Relaxed structures: F-43m ErAuSn(100) on Fd-3m Ge(100)

4 cells of ErAuSn(100) on 5 of Ge(100), with [01-1] along [01-3]; the film is strained by −4.4% and −4.4% in the plane and +5.1% along its normal. The learned potential PET-MAD placed the film on the substrate, for up to three pairs of terminations. DFT then relaxed up to 6 Å on each side of the interface, with the rest of the substrate held and the rest of the film rigid, and the same atoms of each slab alone.

The interface (28 Au, 28 Er, 80 Ge, 10 H and 28 Sn atoms), relaxed in r2SCAN+rVV10:
174
Lattice="4.0008 8.0016 0 -8.0016 4.0008 0 0 0 61.44" pbc="T T F"
H -2.807 2.016 6.966
H -1.188 2.007 6.971
H -6.807 6.016 6.966
H -5.189 6.008 6.971
H -2.807 6.016 6.966
H -1.188 6.008 6.971
H 1.194 6.016 6.966
H 2.812 6.008 6.971
H -2.807 10.017 6.966
H -1.188 10.009 6.971
Ge -3.996 2.009 7.91
Ge 0.005 2.009 7.91
Ge -3.996 6.01 7.91
Ge 0.005 6.01 7.91
Ge -3.996 10.011 7.91
Ge 0.003 0.008 9.288
Ge -3.997 4.009 9.288
Ge 0.003 4.009 9.288
Ge -3.997 8.01 9.288
Ge 0.003 8.01 9.288
Ge -5.998 4.005 10.697
Ge -1.997 4.005 10.697
Ge 2.004 4.005 10.697
Ge -1.997 8.006 10.697
Ge 2.004 8.006 10.697
Ge -1.999 2.005 12.118
Ge -6 6.005 12.118
Ge -1.999 6.005 12.118
Ge 2.001 6.005 12.118
Ge -2 10.006 12.118
Ge -4.001 2 13.534
Ge 0 2 13.534
Ge -4.001 6.001 13.534
Ge 0 6.001 13.534
Ge -4.001 10.002 13.534
Ge 0 0 14.949
Ge -4.001 4.001 14.949
Ge 0 4.001 14.949
Ge -4.001 8.002 14.949
Ge 0 8.002 14.949
Ge -6.001 4.001 16.363
Ge -2 4.001 16.363
Ge 2 4.001 16.363
Ge -2 8.002 16.363
Ge 2 8.002 16.363
Ge -2 2 17.778
Ge -6.001 6.001 17.778
Ge -2 6.001 17.778
Ge 2 6.001 17.778
Ge -2 10.002 17.778
Ge -4.001 2 19.192
Ge 0 2 19.192
Ge -4.001 6.001 19.192
Ge 0 6.001 19.192
Ge -4.001 10.002 19.192
Ge 0 0 20.607
Ge -4.001 4.001 20.607
Ge 0 4.001 20.607
Ge -4.001 8.002 20.607
Ge 0 8.002 20.607
Ge -6.001 4.001 22.021
Ge -2 4.001 22.021
Ge 2 4.001 22.021
Ge -2 8.002 22.021
Ge 2 8.002 22.021
Ge -2 2 23.436
Ge -6.001 6.001 23.436
Ge -2 6.001 23.436
Ge 2 6.001 23.436
Ge -2 10.002 23.436
Ge -4.002 2.046 24.829
Ge 0.003 5.963 24.833
Ge 0.021 1.897 24.856
Ge -4.024 6.105 24.856
Ge -4.002 9.999 24.918
Ge 0.05 3.904 26.191
Ge -4.056 4.099 26.193
Ge 0.004 8.01 26.164
Ge -4.016 8.04 26.423
Ge -3.99 11.961 26.421
Ge -2.002 4.004 27.456
Ge -1.893 7.99 27.729
Ge 1.899 8.017 27.747
Ge 1.908 3.95 27.845
Ge -5.919 4.041 27.846
Ge -2.684 2.173 28.874
Ge -1.336 5.85 28.86
Ge 1.232 6.025 29.152
Ge -1.255 9.965 29.16
Ge -5.995 5.996 29.369
Au -0.766 1.138 30.175
Au -3.283 6.798 30.186
Er -6.746 3.902 31.624
Er -5.289 8.042 31.637
Er -3.148 2.06 31.707
Er -0.899 5.878 31.704
Sn 2.068 7.096 31.678
Sn -2.108 8.842 31.673
Sn -0.017 3.022 31.951
Sn -4.013 4.913 31.963
Au -0.019 7.967 33.447
Au -4.015 9.974 33.406
Au -6.021 5.968 33.545
Au -2.014 3.963 33.586
Sn -3.027 1.957 35.225
Sn -7.022 3.954 35.203
Sn -1.006 5.976 35.223
Er 1.988 6.961 35.191
Sn -5.013 7.983 35.201
Er -2.022 8.977 35.191
Er -0.007 2.953 35.279
Er -4.027 4.98 35.277
Au -1.017 0.966 36.954
Au -5.017 2.967 36.954
Au 0.984 4.967 36.954
Au -3.017 6.968 36.954
Er -3.017 1.966 38.693
Sn -0.016 2.967 38.693
Er -7.018 3.967 38.693
Sn -4.017 4.967 38.693
Er -1.016 5.967 38.693
Sn 1.984 6.967 38.693
Er -5.017 7.968 38.693
Sn -2.017 8.968 38.693
Au -2.017 3.967 40.432
Au -6.018 5.967 40.432
Au -0.016 7.968 40.432
Au -4.017 9.968 40.432
Sn -3.017 1.966 42.171
Er -0.016 2.967 42.171
Sn -7.018 3.967 42.171
Er -4.017 4.967 42.171
Sn -1.016 5.967 42.171
Er 1.984 6.967 42.171
Sn -5.017 7.968 42.171
Er -2.017 8.968 42.171
Au -1.017 0.966 43.911
Au -5.017 2.967 43.911
Au 0.984 4.967 43.911
Au -3.017 6.968 43.911
Er -3.017 1.966 45.65
Sn -0.016 2.967 45.65
Er -7.018 3.967 45.65
Sn -4.017 4.967 45.65
Er -1.016 5.967 45.65
Sn 1.984 6.967 45.65
Er -5.017 7.968 45.65
Sn -2.017 8.968 45.65
Au -2.017 3.967 47.389
Au -6.018 5.967 47.389
Au -0.016 7.968 47.389
Au -4.017 9.968 47.389
Sn -3.014 1.976 49.151
Er -0.012 2.966 49.157
Sn -7.023 3.961 49.152
Er -4.022 4.971 49.156
Sn -1.022 5.961 49.152
Er 1.979 6.971 49.156
Sn -5.014 7.977 49.151
Er -2.012 8.967 49.157
Au -1.019 0.967 50.921
Au -5.021 2.97 50.921
Au 0.981 4.97 50.921
Au -3.02 6.968 50.921
Er -2.969 2.072 52.696
Sn -0.06 2.99 52.729
Er -7.069 3.872 52.702
Sn -3.984 4.953 52.73
Er -1.068 5.873 52.702
Sn 2.017 6.953 52.73
Er -4.969 8.073 52.696
Sn -2.061 8.992 52.729
Au -6.026 5.979 54.298
Au -0.025 7.979 54.298

The strained slab of F-43m ErAuSn(100) alone (28 Au, 28 Er and 28 Sn atoms), relaxed in r2SCAN+rVV10:
84
Lattice="4.0008 8.0016 0 -8.0016 4.0008 0 0 0 38.4" pbc="T T F"
Au -1.017 0.97 7.343
Au -3.018 6.971 7.343
Sn 0.031 3.067 8.71
Sn -4.066 4.875 8.71
Sn 1.936 6.875 8.71
Sn -1.969 9.068 8.71
Er -3.123 2.023 8.824
Er -6.913 3.919 8.824
Er -0.912 5.919 8.824
Er -5.123 8.025 8.824
Au -2.017 3.971 10.54
Au -6.018 5.971 10.54
Au -0.017 7.972 10.54
Au -4.017 9.972 10.54
Er -0.023 2.958 12.249
Er -4.011 4.984 12.249
Er 1.99 6.984 12.249
Er -2.023 8.959 12.249
Sn -3.03 1.977 12.256
Sn -7.005 3.965 12.256
Sn -1.004 5.965 12.256
Sn -5.03 7.978 12.256
Au -1.017 0.97 13.981
Au -5.018 2.971 13.981
Au 0.984 4.971 13.981
Au -3.017 6.971 13.981
Er -3.017 1.97 15.72
Sn -0.017 2.971 15.72
Er -7.018 3.971 15.72
Sn -4.017 4.971 15.72
Er -1.017 5.971 15.72
Sn 1.984 6.971 15.72
Er -5.018 7.972 15.72
Sn -2.017 8.972 15.72
Au -2.017 3.971 17.46
Au -6.018 5.971 17.46
Au -0.016 7.972 17.46
Au -4.017 9.972 17.46
Sn -3.017 1.97 19.199
Er -0.017 2.971 19.199
Sn -7.018 3.971 19.199
Er -4.017 4.971 19.199
Sn -1.017 5.971 19.199
Er 1.984 6.971 19.199
Sn -5.018 7.972 19.199
Er -2.017 8.972 19.199
Au -1.017 0.97 20.938
Au -5.018 2.971 20.938
Au 0.984 4.971 20.938
Au -3.017 6.971 20.938
Er -3.017 1.97 22.677
Sn -0.017 2.971 22.677
Er -7.018 3.971 22.677
Sn -4.017 4.971 22.677
Er -1.017 5.971 22.677
Sn 1.984 6.971 22.677
Er -5.018 7.972 22.677
Sn -2.017 8.972 22.677
Au -2.017 3.971 24.417
Au -6.018 5.971 24.417
Au -0.016 7.972 24.417
Au -4.017 9.972 24.417
Sn -3.014 1.98 26.179
Er -0.012 2.97 26.185
Sn -7.023 3.965 26.18
Er -4.022 4.975 26.183
Sn -1.022 5.965 26.18
Er 1.979 6.975 26.183
Sn -5.015 7.981 26.179
Er -2.012 8.971 26.185
Au -1.02 0.971 27.948
Au -5.021 2.974 27.948
Au 0.98 4.974 27.948
Au -3.02 6.972 27.948
Er -2.969 2.076 29.724
Er -7.069 3.876 29.729
Er -1.068 5.877 29.729
Er -4.969 8.077 29.724
Sn -0.06 2.994 29.757
Sn -3.984 4.957 29.758
Sn 2.017 6.957 29.758
Sn -2.061 8.995 29.757
Au -6.026 5.983 31.325
Au -0.025 7.983 31.325
